Relaxed surfaces of Al7Ru5Zn (Cmmm)

Miller indices refer to the conventional cell with roughly a = 4.3 Å, b = 38.4 Å, c = 4.3 Å. A slab's termination, or an adsorbate's site, needn't be the most stable one. Unless it was free, the lattice is the bulk crystal's, which may come from another functional.

A (010) slab (14 Al, 10 Ru and 2 Zn atoms), relaxed in r2SCAN:
26
Lattice="4.2834 0 0 0 4.2846 0 0 0 31.9794" pbc="T T F"
Al 2.142 0 7.291
Al 0 2.142 7.291
Ru 2.142 2.142 8.48
Ru 0 0 8.555
Al 2.142 0 10.016
Al 0 2.142 10.016
Ru 2.142 2.142 11.509
Zn 0 0 11.595
Al 2.142 0 13.154
Al 0 2.142 13.153
Ru 0 0 14.489
Ru 2.142 2.142 14.492
Al 2.142 0 15.99
Al 0 2.142 15.99
Ru 0 0 17.491
Ru 2.142 2.142 17.487
Al 2.142 0 18.826
Al 0 2.142 18.826
Zn 0 0 20.384
Ru 2.142 2.142 20.471
Al 2.142 0 21.963
Al 0 2.142 21.964
Ru 0 0 23.424
Ru 2.142 2.142 23.5
Al 2.142 0 24.689
Al 0 2.142 24.689
